Relaxed crystal structures

Cd2Zn2Te3Se (C2), relaxed in HSE06:
{"group": "C2", "cell": {"a": 13.838, "b": 6.266, "c": 6.259, "beta": 116.41}, "sites": [["Cd", "4c", 0.1213, 0, 0.8618], ["Zn", "4c", 0.1197, 0.477, 0.3827], ["Te", "2a", 0, 0.7136, 0], ["Te", "4c", 0.2501, 0.2369, 0.2736], ["Se", "2b", 0, 0.2602, 0.5]]}

HgZnSeS (R3m), relaxed in HSE06:
{"group": "R3m", "cell": {"a": 4.08, "c": 20.371}, "sites": [["Hg", "3a", 0, 0, 0], ["Zn", "3a", 0, 0, 0.5103], ["S", "3a", 0, 0, 0.8759], ["Se", "3a", 0, 0, 0.3896]]}
